Relaxed surfaces of CsSn2Pd10Te4 (P4/mmm)

Miller indices refer to the conventional cell with roughly a = 5.9 Å, c = 11.7 Å. A slab's termination, or an adsorbate's site, needn't be the most stable one. Unless it was free, the lattice is the bulk crystal's, which may come from another functional.

A (001) slab (2 Cs, 20 Pd, 4 Sn and 8 Te atoms), relaxed in r2SCAN+rVV10:
34
Lattice="8.2128 0 0 0 8.2128 0 0 0 28.3429" pbc="T T F"
Cs 0 0 8.471
Te 2.09 2.09 10.614
Te 6.123 2.09 10.614
Te 2.09 6.123 10.614
Te 6.123 6.123 10.614
Pd 2.048 0 12.256
Pd 6.165 0 12.256
Pd 0 2.048 12.256
Pd 4.106 2.05 12.31
Pd 2.05 4.106 12.31
Pd 6.163 4.106 12.31
Pd 0 6.165 12.256
Pd 4.106 6.163 12.31
Sn 0 0 14.141
Sn 4.106 0 14.171
Pd 2.053 2.053 14.171
Pd 6.16 2.053 14.171
Sn 0 4.106 14.171
Sn 4.106 4.106 14.202
Pd 2.053 6.16 14.171
Pd 6.16 6.16 14.171
Pd 2.057 0 16.032
Pd 6.156 0 16.032
Pd 0 2.057 16.032
Pd 0 6.156 16.032
Pd 4.106 2.058 16.087
Pd 2.058 4.106 16.087
Pd 6.155 4.106 16.087
Pd 4.106 6.155 16.087
Te 2.016 2.016 17.729
Te 6.197 2.016 17.729
Te 2.016 6.197 17.729
Te 6.197 6.197 17.729
Cs 4.106 4.106 19.871

A (112) slab (4 Cs, 40 Pd, 8 Sn and 16 Te atoms), relaxed in r2SCAN+rVV10 with the first 32 atoms held:
68
Lattice="8.2128 0 0 0 14.5107 0 0 0 31.3043" pbc="T T F"
Pd 0 4.822 12.518
Pd 4.106 4.823 12.516
Pd 2.054 9.092 12.958
Pd 6.158 9.092 12.958
Pd 2.053 6.376 13.584
Pd 6.16 6.376 13.584
Pd 2.052 3.66 14.21
Pd 6.161 3.66 14.21
Pd 4.106 7.931 14.65
Pd 0 7.929 14.652
Te 2.053 1.126 14.961
Te 6.16 1.126 14.961
Sn 0 5.214 15.277
Sn 4.106 5.214 15.277
Cs 4.106 12.469 15.277
Te 2.053 9.302 15.593
Te 6.16 9.302 15.593
Pd 0 2.499 15.902
Pd 4.106 2.498 15.904
Pd 2.052 6.768 16.343
Pd 6.161 6.768 16.343
Pd 2.053 4.052 16.969
Pd 6.16 4.052 16.969
Pd 2.054 1.336 17.595
Pd 6.158 1.336 17.595
Pd 0 5.607 18.035
Pd 4.106 5.605 18.037
Te 2.053 13.313 18.346
Te 6.16 13.313 18.346
Sn 0 2.89 18.662
Sn 4.106 2.89 18.662
Cs 0 10.145 18.662
Te 2.005 7.421 7.885
Te 6.208 7.421 7.885
Cs 4.106 3.917 8.222
Pd 0 6.688 9.335
Pd 4.106 7.061 9.329
Pd 1.944 8.594 10.256
Pd 6.269 8.594 10.256
Pd 2.096 5.922 10.832
Pd 6.117 5.922 10.832
Pd 4.106 10.004 10.973
Pd 0 10.184 11.274
Te 2.049 3.43 11.557
Te 6.164 3.43 11.557
Te 2.158 11.483 11.746
Te 6.055 11.483 11.746
Cs 0 0.123 11.889
Sn 0 7.542 11.913
Sn 4.106 7.547 11.951
Te 2.068 6.97 18.975
Te 6.145 6.97 18.975
Pd 0 0.167 19.255
Pd 4.106 0.167 19.25
Pd 2.051 4.486 19.787
Pd 6.161 4.486 19.787
Pd 2.055 1.817 20.2
Pd 6.158 1.817 20.2
Pd 2.053 13.745 20.992
Pd 6.16 13.745 20.992
Pd 0 3.191 21.434
Pd 4.106 3.195 21.435
Sn 0 0.445 22.013
Sn 4.106 0.454 22.005
Te 2.052 4.397 22.51
Te 6.161 4.397 22.51
Pd 2.052 1.766 22.876
Pd 6.161 1.766 22.876

A (112) slab (6 Cs, 60 Pd, 12 Sn and 24 Te atoms), relaxed in r2SCAN+rVV10 with the first 32 atoms held:
102
Lattice="8.2128 0 0 0 14.5107 0 0 0 38.0751" pbc="T T F"
Pd 0 2.499 15.902
Pd 4.106 2.498 15.904
Pd 2.052 6.768 16.343
Pd 6.161 6.768 16.343
Pd 2.053 4.052 16.969
Pd 6.16 4.052 16.969
Pd 2.054 1.336 17.595
Pd 6.158 1.336 17.595
Pd 0 5.607 18.035
Pd 4.106 5.605 18.037
Te 2.053 13.313 18.346
Te 6.16 13.313 18.346
Sn 0 2.89 18.662
Sn 4.106 2.89 18.662
Cs 0 10.145 18.662
Te 2.053 6.978 18.978
Te 6.16 6.978 18.978
Pd 0 0.173 19.289
Pd 4.106 0.175 19.287
Pd 2.054 4.444 19.729
Pd 6.158 4.444 19.729
Pd 2.053 1.728 20.355
Pd 6.16 1.728 20.355
Pd 2.052 13.523 20.981
Pd 6.161 13.523 20.981
Pd 0 3.281 21.423
Pd 4.106 3.282 21.421
Te 2.053 10.989 21.732
Te 6.16 10.989 21.732
Sn 0 0.566 22.048
Sn 4.106 0.566 22.048
Cs 4.106 7.821 22.048
Te 1.987 7.526 7.952
Te 6.225 7.526 7.952
Cs 4.106 4.026 8.203
Pd 0 6.747 9.407
Pd 4.106 7.164 9.37
Pd 1.945 8.65 10.35
Pd 6.268 8.65 10.35
Pd 2.122 5.974 10.858
Pd 6.09 5.974 10.858
Pd 4.106 10.048 11.082
Pd 0 10.222 11.371
Te 2.051 3.465 11.524
Te 6.161 3.465 11.524
Te 2.147 11.531 11.801
Te 6.066 11.531 11.801
Cs 0 0.186 11.881
Sn 0 7.588 11.988
Sn 4.106 7.572 12.02
Pd 4.106 4.809 12.544
Pd 0 4.861 12.455
Pd 2.074 9.152 13.059
Pd 6.139 9.152 13.059
Pd 2.044 6.374 13.621
Pd 6.169 6.374 13.621
Pd 2.035 3.654 14.195
Pd 6.178 3.654 14.195
Pd 4.106 7.929 14.722
Pd 0 7.957 14.71
Te 2.05 1.123 14.964
Te 6.163 1.123 14.964
Cs 4.106 12.437 15.068
Sn 0 5.213 15.256
Sn 4.106 5.198 15.275
Te 2.063 9.324 15.674
Te 6.15 9.324 15.674
Te 2.046 4.639 22.389
Te 6.167 4.639 22.389
Pd 0 12.352 22.675
Pd 4.106 12.357 22.68
Pd 2.049 2.106 23.125
Pd 6.164 2.106 23.125
Pd 2.042 13.898 23.762
Pd 6.171 13.898 23.762
Pd 2.058 11.116 24.321
Pd 6.155 11.116 24.321
Pd 4.106 0.942 24.804
Pd 0 0.985 24.837
Te 2.076 8.572 25.32
Te 6.137 8.572 25.32
Sn 0 12.783 25.39
Sn 4.106 12.777 25.395
Cs 0 5.462 25.638
Te 2.087 2.349 25.753
Te 6.126 2.349 25.753
Pd 0 10.031 26.042
Pd 4.106 10.067 26.065
Pd 2.054 14.391 26.553
Pd 6.159 14.391 26.553
Pd 2.04 11.726 26.928
Pd 6.173 11.726 26.928
Pd 2.056 9.189 27.884
Pd 6.157 9.189 27.884
Pd 0 13.149 28.177
Pd 4.106 13.134 28.17
Sn 0 10.431 28.812
Sn 4.106 10.428 28.834
Te 2.058 14.371 29.249
Te 6.155 14.371 29.249
Pd 2.051 11.763 29.63
Pd 6.162 11.763 29.63

A (111) slab (3 Cs, 30 Pd, 6 Sn and 12 Te atoms), relaxed in r2SCAN+rVV10 with the first 21 atoms held:
51
Lattice="8.2128 0 0 4.1064 12.6481 0 0 0 27.854" pbc="T T F"
Pd 6.158 11.764 11.896
Pd 10.267 11.764 11.896
Te 2.053 5.958 12.074
Te 6.16 5.958 12.074
Pd 4.106 7.533 12.613
Pd 8.213 7.532 12.616
Cs 8.213 2.991 13.226
Pd 6.16 9.315 13.226
Pd 10.266 9.315 13.226
Pd 4.106 11.098 13.837
Pd 8.213 11.097 13.839
Te 2.053 0.024 14.378
Te 6.16 0.024 14.378
Pd 6.161 6.866 14.556
Pd 10.265 6.866 14.556
Sn 4.106 8.648 15.168
Sn 8.213 8.648 15.168
Pd 6.161 10.431 15.78
Pd 10.265 10.431 15.78
Te 2.053 4.625 15.958
Te 6.16 4.625 15.958
Te 6.177 8.771 7.474
Te 10.249 8.771 7.474
Cs 4.106 5.046 8.835
Pd 8.213 8.521 9.028
Pd 4.106 8.623 8.985
Pd 6.181 10.545 9.433
Pd 10.244 10.545 9.433
Pd 4.106 12.232 9.873
Pd 8.213 12.271 9.909
Te 2.037 1.115 10.118
Te 6.176 1.115 10.118
Pd 6.146 8.125 10.69
Pd 10.28 8.125 10.69
Sn 4.106 9.991 11.309
Sn 8.213 9.984 11.299
Pd 4.106 6.175 16.467
Pd 8.213 6.17 16.455
Pd 6.166 8.004 16.947
Pd 10.26 8.004 16.947
Cs 4.106 1.54 17.285
Pd 4.106 9.656 17.747
Pd 8.213 9.68 17.755
Pd 2.05 5.726 18.397
Pd 6.163 5.726 18.397
Te 6.147 11.106 18.474
Te 10.279 11.106 18.474
Sn 8.213 7.178 19.039
Sn 4.106 7.162 19.05
Pd 6.157 8.667 19.537
Pd 10.269 8.667 19.537

A (221) slab (6 Cs, 60 Pd, 12 Sn and 24 Te atoms), relaxed in r2SCAN+rVV10 with the first 37 atoms held:
102
Lattice="8.2128 0 0 4.1064 24.2757 0 0 0 28.1102" pbc="T T F"
Cs 4.106 16.991 11.826
Te 2.053 7.251 12.237
Te 6.16 7.251 12.237
Pd 4.106 8.891 12.517
Pd 8.213 8.891 12.52
Pd 6.158 21.029 12.519
Pd 10.267 21.029 12.519
Pd 2.053 10.749 12.838
Pd 6.16 10.749 12.838
Sn 4.106 22.886 12.838
Sn 8.213 22.886 12.838
Pd 2.052 0.468 13.156
Pd 6.161 0.468 13.156
Pd 4.106 12.606 13.155
Pd 8.213 12.606 13.158
Te 6.16 14.246 13.438
Te 10.266 14.246 13.438
Cs 8.213 4.506 13.849
Te 6.16 19.041 14.261
Te 10.266 19.041 14.261
Pd 2.052 8.544 14.542
Pd 6.161 8.544 14.542
Pd 4.106 20.682 14.541
Pd 8.213 20.681 14.544
Sn 4.106 10.401 14.861
Sn 8.213 10.401 14.861
Pd 6.16 22.539 14.861
Pd 10.266 22.539 14.861
Pd 4.106 0.121 15.181
Pd 8.213 0.121 15.179
Pd 6.161 12.259 15.18
Pd 10.265 12.259 15.18
Te 2.053 1.761 15.462
Te 6.16 1.761 15.462
Cs 8.213 16.297 15.873
Te 2.053 6.556 16.284
Te 6.16 6.556 16.284
Te 1.941 8.432 7.9
Te 6.272 8.432 7.9
Pd 8.213 10 8.498
Pd 4.106 9.54 8.618
Pd 6.162 22.047 8.559
Pd 10.263 22.047 8.559
Sn 4.106 23.599 8.777
Sn 8.213 23.611 8.765
Pd 2.213 11.441 8.941
Pd 6 11.441 8.941
Pd 8.213 12.979 9.04
Pd 2.05 0.865 9.079
Pd 6.163 0.865 9.079
Te 6.265 14.66 9.056
Te 10.16 14.66 9.056
Pd 4.106 13.345 9.273
Cs 4.106 5.499 9.413
Te 6.172 19.846 10.03
Te 10.253 19.846 10.03
Pd 2.019 9.181 10.48
Pd 6.194 9.181 10.48
Pd 4.106 21.387 10.485
Pd 8.213 21.413 10.489
Sn 4.106 11.089 10.884
Sn 8.213 11.086 10.906
Pd 6.152 23.222 10.976
Pd 10.274 23.222 10.976
Pd 4.106 0.827 11.131
Pd 8.213 0.842 11.139
Te 2.059 2.471 11.173
Te 6.154 2.471 11.173
Pd 6.187 13.017 11.152
Pd 10.238 13.017 11.152
Pd 4.106 8.173 16.538
Pd 8.213 8.172 16.544
Pd 6.17 20.302 16.55
Pd 10.256 20.302 16.55
Pd 2.059 10.06 16.72
Pd 6.154 10.06 16.72
Sn 8.213 22.174 16.847
Sn 4.106 22.177 16.865
Pd 8.213 11.825 17.248
Pd 6.18 24.112 17.174
Pd 10.246 24.112 17.174
Pd 4.106 11.85 17.251
Te 6.174 13.392 17.721
Te 10.251 13.392 17.721
Cs 4.106 3.098 18.513
Pd 2.057 8.052 18.516
Pd 6.156 8.052 18.516
Te 6.224 18.643 18.645
Te 10.201 18.643 18.645
Pd 4.106 20.081 18.554
Pd 8.213 20.248 18.667
Pd 6.101 21.917 18.788
Pd 10.324 21.917 18.788
Sn 4.106 9.592 18.915
Sn 8.213 9.581 18.922
Pd 4.106 24.005 18.866
Pd 8.213 23.837 18.95
Pd 2.052 11.148 19.169
Pd 6.161 11.148 19.169
Cs 4.106 15.78 19.873
Te 6.136 23.98 20.45
Te 10.29 23.98 20.45

A (101) slab (4 Cs, 40 Pd, 8 Sn and 16 Te atoms), relaxed in r2SCAN+rVV10 with the first 20 atoms held:
68
Lattice="5.8073 0 0 0 26.596 0 0 0 26.8286" pbc="T T F"
Te 2.904 7.569 11.864
Te 2.904 20.867 11.864
Te 0 1.925 12.352
Te 0 15.223 12.352
Pd 1.451 13.091 12.932
Pd 4.356 13.091 12.932
Pd 1.451 26.389 12.932
Pd 4.356 26.389 12.932
Sn 0 10.762 13.414
Pd 2.904 10.762 13.414
Sn 0 24.06 13.414
Pd 2.904 24.06 13.414
Pd 1.451 8.433 13.896
Pd 4.356 8.433 13.896
Pd 1.451 21.731 13.896
Pd 4.356 21.731 13.896
Te 0 6.301 14.477
Te 0 19.599 14.477
Te 2.904 0.657 14.964
Te 2.904 13.955 14.964
Te 2.904 13.972 8.099
Pd 2.904 0.139 8.309
Sn 0 26.521 8.34
Pd 1.453 11.821 8.684
Pd 4.354 11.821 8.684
Pd 1.514 24.368 8.702
Pd 4.293 24.368 8.702
Te 2.904 2.815 8.947
Te 0 9.61 8.958
Te 0 22.268 9.076
Cs 0 5.371 10.294
Pd 1.435 14.248 10.295
Pd 4.372 14.248 10.295
Pd 1.436 1.12 10.362
Pd 4.372 1.12 10.362
Cs 0 18.678 10.657
Sn 2.904 25.344 10.797
Sn 2.904 11.977 10.905
Pd 0 25.307 10.897
Pd 0 11.98 10.959
Pd 1.441 9.67 11.236
Pd 4.366 9.67 11.236
Pd 1.444 22.974 11.248
Pd 4.364 22.974 11.248
Pd 1.444 11.847 15.581
Pd 4.364 11.847 15.581
Pd 1.441 25.152 15.593
Pd 4.366 25.152 15.593
Pd 0 9.515 15.932
Pd 0 22.842 15.869
Sn 2.904 22.845 15.924
Sn 2.904 9.478 16.032
Cs 0 16.144 16.172
Cs 0 2.855 16.534
Pd 1.436 7.106 16.467
Pd 4.372 7.106 16.467
Pd 1.435 20.574 16.533
Pd 4.372 20.574 16.533
Te 0 12.554 17.752
Te 2.904 5.41 17.882
Te 0 25.212 17.87
Pd 1.514 10.454 18.127
Pd 4.293 10.454 18.127
Pd 1.453 23.001 18.145
Pd 4.354 23.001 18.145
Pd 2.904 8.086 18.52
Sn 0 8.3 18.488
Te 2.904 20.849 18.729

A (221) slab (6 Cs, 60 Pd, 12 Sn and 24 Te atoms), relaxed in r2SCAN+rVV10 with the first 44 atoms held:
102
Lattice="8.2128 0 0 4.1064 24.2757 0 0 0 29.8523" pbc="T T F"
Te 6.16 19.736 12.649
Te 10.266 19.736 12.649
Pd 2.054 9.238 12.93
Pd 6.158 9.238 12.93
Pd 4.106 21.376 12.931
Pd 8.213 21.376 12.929
Sn 4.106 11.096 13.249
Sn 8.213 11.096 13.249
Pd 6.16 23.234 13.249
Pd 10.266 23.234 13.249
Pd 4.106 0.816 13.567
Pd 8.213 0.815 13.569
Pd 6.158 12.953 13.568
Pd 10.267 12.953 13.568
Te 2.053 2.456 13.849
Te 6.16 2.456 13.849
Cs 4.106 16.991 14.261
Te 2.053 7.251 14.672
Te 6.16 7.251 14.672
Pd 4.106 8.891 14.953
Pd 8.213 8.891 14.955
Pd 6.158 21.029 14.954
Pd 10.267 21.029 14.954
Pd 2.053 10.749 15.273
Pd 6.16 10.749 15.273
Sn 4.106 22.886 15.273
Sn 8.213 22.886 15.273
Pd 2.052 0.468 15.591
Pd 6.161 0.468 15.591
Pd 4.106 12.606 15.59
Pd 8.213 12.606 15.593
Te 6.16 14.246 15.873
Te 10.266 14.246 15.873
Cs 8.213 4.506 16.284
Te 6.16 19.041 16.696
Te 10.266 19.041 16.696
Pd 2.052 8.544 16.977
Pd 6.161 8.544 16.977
Pd 4.106 20.682 16.976
Pd 8.213 20.681 16.979
Sn 4.106 10.401 17.296
Sn 8.213 10.401 17.296
Pd 6.16 22.539 17.296
Pd 10.266 22.539 17.296
Te 6.139 21.769 7.667
Te 10.287 21.769 7.667
Cs 8.213 5.844 8.506
Pd 4.106 21.767 9.25
Pd 8.213 21.907 9.175
Pd 6.113 23.837 9.323
Pd 10.313 23.837 9.323
Pd 4.106 1.242 9.437
Te 2.102 2.824 9.418
Te 6.111 2.824 9.418
Pd 8.213 1.372 9.524
Cs 8.213 18.334 9.602
Te 2.158 8.362 10.343
Te 6.055 8.362 10.343
Pd 4.106 9.937 10.895
Pd 6.178 21.651 10.939
Pd 10.247 21.651 10.939
Pd 8.213 9.537 11.009
Pd 6.293 11.442 11.312
Pd 10.132 11.442 11.312
Sn 4.106 23.596 11.251
Sn 8.213 23.601 11.266
Pd 4.106 13.038 11.462
Te 6.074 14.704 11.493
Te 10.352 14.704 11.493
Pd 2.06 1.199 11.55
Pd 6.153 1.199 11.55
Pd 8.213 13.327 11.652
Cs 4.106 5.23 11.936
Pd 4.106 0.037 17.68
Pd 8.213 0.048 17.68
Pd 6.165 12.353 17.653
Pd 10.261 12.353 17.653
Te 2.059 1.58 18.138
Te 6.154 1.58 18.138
Cs 8.213 16.264 18.483
Te 2.069 6.595 18.918
Te 6.144 6.595 18.918
Pd 4.106 8.236 19.026
Pd 8.213 8.201 19.013
Pd 6.157 20.479 18.982
Pd 10.269 20.479 18.982
Pd 2.039 10.111 19.138
Pd 6.174 10.111 19.138
Sn 4.106 22.073 19.359
Sn 8.213 22.063 19.364
Pd 4.106 11.888 19.659
Pd 8.213 11.931 19.666
Pd 6.161 23.66 19.678
Pd 10.264 23.66 19.678
Te 6.14 13.465 20.151
Te 10.286 13.465 20.151
Pd 2.051 8.181 21.032
Pd 6.162 8.181 21.032
Sn 4.106 9.697 21.393
Sn 8.213 9.705 21.366
Pd 2.053 11.246 21.584
Pd 6.16 11.246 21.584

A (211) slab (5 Cs, 50 Pd, 10 Sn and 20 Te atoms), relaxed in r2SCAN+rVV10 with the first 32 atoms held:
85
Lattice="12.9856 0 0 -5.1942 12.2416 0 0 0 30.0572" pbc="T T F"
Sn 1.299 1.928 12.75
Pd 7.791 1.928 12.75
Cs 5.194 8.049 12.75
Pd 3.248 3.908 12.985
Pd 9.74 3.908 12.983
Te -1.299 5.672 13.266
Te 2.597 10.702 13.503
Pd 3.248 0.225 13.785
Pd 9.74 0.224 13.783
Sn 5.194 2.204 14.019
Pd 11.687 2.204 14.019
Pd 0.649 4.184 14.255
Pd 7.141 4.183 14.253
Te 2.597 5.948 14.535
Te 6.493 10.977 14.772
Pd 0.649 0.5 15.054
Pd 7.141 0.5 15.053
Pd 2.597 2.479 15.288
Sn 9.09 2.479 15.288
Cs 0 8.6 15.288
Pd 4.545 4.459 15.521
Pd 11.039 4.459 15.523
Te 6.493 6.223 15.804
Te -2.597 11.253 16.041
Pd 4.545 0.775 16.321
Pd 11.039 0.776 16.323
Sn 0 2.755 16.557
Pd 6.493 2.755 16.557
Pd 1.947 4.734 16.791
Pd 8.44 4.735 16.793
Te -2.597 6.499 17.073
Te 1.299 11.528 17.31
Te 8.924 3.424 7.846
Te 0.36 3.29 8.538
Te 3.723 10.733 8.926
Pd 8.86 1.104 9.083
Pd 10.951 3.174 9.395
Te 8.123 11.107 9.548
Cs -2.245 6.764 9.665
Pd -0.697 11.863 10.121
Pd -0.014 1.371 10.295
Sn 6.485 1.356 10.298
Pd 5.735 11.555 10.291
Pd 8.384 3.41 10.44
Pd 1.833 3.492 10.607
Te 3.883 4.985 10.637
Pd 3.174 11.822 11.268
Pd -3.284 11.873 11.403
Sn 10.367 1.633 11.493
Pd 3.861 1.735 11.554
Pd -0.666 3.642 11.727
Pd 5.834 3.615 11.691
Te 7.778 5.414 11.983
Te -1.323 10.367 12.146
Pd 7.164 12.164 12.538
Pd 0.611 12.168 12.562
Pd 1.946 0.962 17.639
Pd 8.445 1.049 17.575
Pd 10.448 3.012 17.686
Sn 3.944 3.024 17.844
Pd 5.814 5.104 18.044
Cs 7.823 9.247 18.044
Pd -0.639 5.022 18.079
Te 1.296 6.764 18.558
Te 5.185 12.014 18.791
Pd 5.82 1.265 18.867
Pd -0.609 1.439 18.937
Pd 1.443 3.274 18.913
Sn 7.706 3.295 18.966
Pd 9.74 5.047 19.325
Pd 3.355 5.355 19.345
Te 5.374 7.061 19.911
Pd 9.752 1.996 20.092
Te 1.306 0.051 20.15
Pd 3.352 1.634 20.228
Pd 5.256 3.525 20.287
Sn -1.294 3.686 20.438
Pd 7.299 5.414 20.523
Pd 0.791 5.23 20.629
Cs 2.463 9.97 20.611
Pd 0.794 2.361 21.325
Te 5.708 1.131 21.545
Pd 7.669 2.859 21.533
Sn 2.871 3.939 21.638
Pd 4.869 5.555 21.931
